Relaxed structures: Pm-3m MgAu(110) on P63/mmc Mg(10-10)

10 cells of MgAu(110) on 9 of Mg(10-10), with [1-13] along [1-21-1]; the film is strained by +0.4% and −1.4% in the plane and +0.7% along its normal. The learned potential PET-MAD placed the film on the substrate, for up to three pairs of terminations. DFT then relaxed up to 6 Å on each side of the interface, with the rest of the substrate held and the rest of the film rigid, and the same atoms of each slab alone.

The interface (50 Au and 140 Mg atoms), relaxed in r2SCAN+rVV10:
190
Lattice="9.4253 5.2365 0 -9.4253 10.473 0 0 0 38.4" pbc="T T F"
Mg -3.146 3.925 7.662
Mg -0.004 3.925 7.662
Mg 3.138 3.925 7.662
Mg 6.28 3.925 7.662
Mg -6.287 9.161 7.662
Mg -3.146 9.161 7.662
Mg -0.004 9.161 7.662
Mg 3.138 9.161 7.662
Mg -0.004 14.398 7.662
Mg 1.567 1.307 8.426
Mg -4.717 6.543 8.426
Mg -1.575 6.543 8.426
Mg 1.567 6.543 8.426
Mg 4.709 6.543 8.426
Mg 7.85 6.543 8.426
Mg -4.717 11.78 8.426
Mg -1.575 11.78 8.426
Mg 1.567 11.78 8.426
Mg -1.574 3.926 10.353
Mg 1.568 3.926 10.353
Mg 4.71 3.927 10.353
Mg -7.857 9.163 10.353
Mg -4.716 9.163 10.353
Mg -1.574 9.163 10.353
Mg 1.568 9.163 10.353
Mg 4.71 9.163 10.353
Mg -1.574 14.399 10.353
Mg -0.002 1.31 11.205
Mg -3.144 6.546 11.205
Mg -0.002 6.546 11.205
Mg 3.14 6.546 11.205
Mg 6.282 6.546 11.205
Mg -6.285 11.783 11.205
Mg -3.144 11.783 11.205
Mg -0.002 11.783 11.205
Mg 3.14 11.783 11.205
Mg -3.142 3.927 13.059
Mg 0 3.927 13.059
Mg 3.142 3.927 13.059
Mg 6.284 3.927 13.059
Mg -6.283 9.164 13.059
Mg -3.142 9.164 13.059
Mg 0 9.164 13.059
Mg 3.142 9.164 13.059
Mg 0 14.4 13.059
Mg 1.571 1.309 13.966
Mg -4.713 6.546 13.966
Mg -1.571 6.546 13.966
Mg 1.571 6.546 13.966
Mg 4.713 6.546 13.966
Mg 7.854 6.546 13.966
Mg -4.713 11.782 13.966
Mg -1.571 11.782 13.966
Mg 1.571 11.782 13.966
Mg -1.526 3.943 15.883
Mg 1.572 3.924 15.876
Mg 4.705 3.927 15.872
Mg -7.892 9.149 15.877
Mg -4.754 9.151 15.866
Mg -1.568 9.165 15.869
Mg 1.617 9.181 15.87
Mg 4.751 9.179 15.883
Mg -1.619 14.381 15.881
Mg -0.03 1.289 16.616
Mg -3.11 6.555 16.572
Mg 0.08 6.568 16.606
Mg 3.183 6.556 16.604
Mg 6.308 6.56 16.617
Mg -6.328 11.774 16.599
Mg -3.222 11.765 16.602
Mg -0.031 11.785 16.568
Mg 3.145 11.79 16.654
Mg 3.141 3.98 18.642
Mg -3.196 9.178 18.631
Mg 0.061 9.276 18.635
Mg -3.032 4.073 18.687
Mg -0.112 14.371 18.688
Mg -6.406 9.156 18.761
Mg 3.266 9.296 18.776
Mg 6.206 3.926 18.853
Mg 0.074 4.049 18.862
Mg -1.442 6.735 19.08
Mg -1.696 11.727 19.078
Mg 1.45 11.831 19.144
Mg 1.48 1.308 19.161
Mg -4.582 6.63 19.153
Mg 7.848 6.608 19.246
Mg 1.742 6.684 19.217
Mg 4.796 6.67 19.165
Mg -4.889 11.766 19.206
Au -2.666 7.883 21.2
Au -6.382 10.574 21.25
Au -0.514 10.582 21.214
Au -0.458 2.726 21.302
Au -4.433 5.146 21.334
Au 6.688 5.276 21.299
Au 3.213 7.898 21.253
Au -4.322 13.242 21.348
Au 1.243 13.326 21.309
Au 1.122 5.238 21.372
Mg 0.239 7.926 21.532
Mg -3.416 10.545 21.532
Mg 0.18 0.099 21.581
Mg 2.292 2.731 21.584
Mg -1.65 5.239 21.581
Mg 3.936 5.269 21.587
Mg 6.064 7.901 21.581
Mg -5.417 7.966 21.599
Mg 2.231 10.5 21.605
Mg -1.543 13.235 21.576
Mg -3.498 6.617 23.698
Mg 2.15 6.625 23.716
Mg 7.832 6.617 23.74
Mg -1.596 9.235 23.673
Mg -7.223 9.262 23.743
Mg -5.335 11.85 23.709
Mg 0.312 11.861 23.695
Au 1.249 1.391 23.81
Mg 0.272 3.993 23.777
Mg 5.962 4.004 23.771
Au -0.675 6.617 23.82
Au 4.991 6.607 23.808
Au -4.382 9.245 23.812
Au 1.188 9.229 23.815
Mg 4.032 9.209 23.752
Au -2.51 11.855 23.821
Au -0.613 14.466 23.85
Au -2.579 4.006 23.851
Au 3.117 3.998 23.867
Au 3.12 11.855 23.854
Au -0.652 2.691 26.103
Mg 2.175 2.691 26.103
Au -4.422 5.309 26.103
Mg -1.595 5.309 26.103
Au 1.233 5.309 26.103
Mg 4.06 5.309 26.103
Au 6.888 5.309 26.103
Mg -5.365 7.928 26.103
Au -2.537 7.928 26.103
Mg 0.29 7.928 26.103
Au 3.118 7.928 26.103
Mg 5.945 7.928 26.103
Mg -9.135 10.546 26.103
Au -6.307 10.546 26.103
Mg -3.48 10.546 26.103
Au -0.652 10.546 26.103
Mg 2.175 10.546 26.103
Au -4.422 13.164 26.103
Mg -1.595 13.164 26.103
Au 1.233 13.164 26.103
Au 1.23 1.383 28.41
Au -2.54 4.001 28.41
Mg 0.288 4.003 28.407
Au 3.115 4.001 28.41
Mg 5.943 4.003 28.407
Mg -3.483 6.621 28.407
Au -0.655 6.619 28.41
Mg 2.173 6.621 28.407
Au 5 6.619 28.41
Mg 7.828 6.621 28.407
Mg -7.253 9.24 28.407
Au -4.425 9.238 28.41
Mg -1.597 9.24 28.407
Au 1.23 9.238 28.41
Mg 4.058 9.24 28.407
Mg -5.368 11.858 28.407
Au -2.54 11.856 28.41
Mg 0.288 11.858 28.407
Au 3.115 11.856 28.41
Au -0.655 14.474 28.41
Au -0.655 2.694 30.618
Au -4.425 5.312 30.618
Au 1.23 5.312 30.618
Au 6.885 5.312 30.618
Au -2.54 7.93 30.618
Au 3.115 7.931 30.618
Au -6.31 10.549 30.618
Au -0.655 10.549 30.618
Au -4.425 13.167 30.618
Au 1.23 13.167 30.618
Mg 2.171 2.696 30.783
Mg -1.599 5.314 30.783
Mg 4.056 5.314 30.783
Mg -5.37 7.933 30.783
Mg 0.285 7.933 30.783
Mg 5.941 7.933 30.783
Mg -9.14 10.551 30.783
Mg -3.485 10.551 30.783
Mg 2.171 10.551 30.783
Mg -1.599 13.169 30.783

The strained slab of Pm-3m MgAu(110) alone (50 Au and 50 Mg atoms), relaxed in r2SCAN+rVV10:
100
Lattice="9.4253 5.2365 0 -9.4253 10.473 0 0 0 22.4" pbc="T T F"
Mg 2.159 2.706 6.494
Mg -1.571 5.295 6.493
Mg 4.085 5.293 6.492
Mg -5.379 7.942 6.495
Mg 0.276 7.943 6.493
Mg 5.93 7.942 6.493
Mg -9.112 10.53 6.493
Mg -3.457 10.531 6.495
Mg 2.2 10.53 6.493
Mg -1.611 13.179 6.493
Au -0.669 2.658 6.69
Au -4.397 5.338 6.689
Au 1.262 5.343 6.689
Au 6.914 5.339 6.689
Au -2.55 7.899 6.69
Au 3.101 7.894 6.691
Au -6.283 10.575 6.689
Au -0.626 10.576 6.688
Au -4.439 13.133 6.691
Au 1.216 13.132 6.69
Au 1.237 1.381 8.862
Au -2.532 3.999 8.865
Mg 0.294 4 8.911
Au 3.122 4 8.864
Mg 5.949 4.001 8.912
Mg -3.476 6.618 8.927
Au -0.648 6.617 8.861
Mg 2.179 6.619 8.93
Au 5.007 6.618 8.861
Mg 7.834 6.617 8.928
Mg -7.246 9.236 8.912
Au -4.418 9.236 8.866
Mg -1.59 9.237 8.913
Au 1.239 9.236 8.864
Mg 4.065 9.237 8.912
Mg -5.362 11.854 8.928
Au -2.533 11.856 8.861
Mg 0.294 11.854 8.928
Au 3.122 11.855 8.862
Au -0.647 14.472 8.864
Au -0.655 2.696 11.208
Mg 2.173 2.696 11.208
Au -4.425 5.314 11.208
Mg -1.597 5.314 11.208
Au 1.23 5.314 11.208
Mg 4.058 5.314 11.208
Au 6.885 5.314 11.208
Mg -5.367 7.932 11.208
Au -2.54 7.932 11.208
Mg 0.288 7.932 11.208
Au 3.115 7.932 11.208
Mg 5.943 7.932 11.208
Mg -9.138 10.55 11.208
Au -6.31 10.55 11.208
Mg -3.482 10.55 11.208
Au -0.655 10.55 11.208
Mg 2.173 10.55 11.208
Au -4.425 13.168 11.208
Mg -1.597 13.168 11.208
Au 1.23 13.168 11.208
Au 1.227 1.387 13.515
Au -2.543 4.005 13.515
Mg 0.285 4.007 13.512
Au 3.112 4.005 13.515
Mg 5.94 4.007 13.512
Mg -3.485 6.626 13.512
Au -0.658 6.624 13.515
Mg 2.17 6.626 13.512
Au 4.997 6.624 13.515
Mg 7.825 6.626 13.512
Mg -7.255 9.244 13.512
Au -4.428 9.242 13.515
Mg -1.6 9.244 13.512
Au 1.227 9.242 13.515
Mg 4.055 9.244 13.512
Mg -5.37 11.862 13.512
Au -2.543 11.86 13.515
Mg 0.285 11.862 13.512
Au 3.112 11.86 13.515
Au -0.658 14.478 13.515
Au -0.658 2.698 15.722
Au -4.428 5.317 15.722
Au 1.227 5.317 15.722
Au 6.882 5.317 15.722
Au -2.543 7.935 15.722
Au 3.112 7.935 15.722
Au -6.313 10.553 15.722
Au -0.658 10.553 15.722
Au -4.428 13.171 15.722
Au 1.227 13.171 15.722
Mg 2.168 2.7 15.888
Mg -1.602 5.319 15.888
Mg 4.053 5.319 15.888
Mg -5.372 7.937 15.888
Mg 0.283 7.937 15.888
Mg 5.938 7.937 15.888
Mg -9.142 10.555 15.888
Mg -3.487 10.555 15.888
Mg 2.168 10.555 15.888
Mg -1.602 13.173 15.888
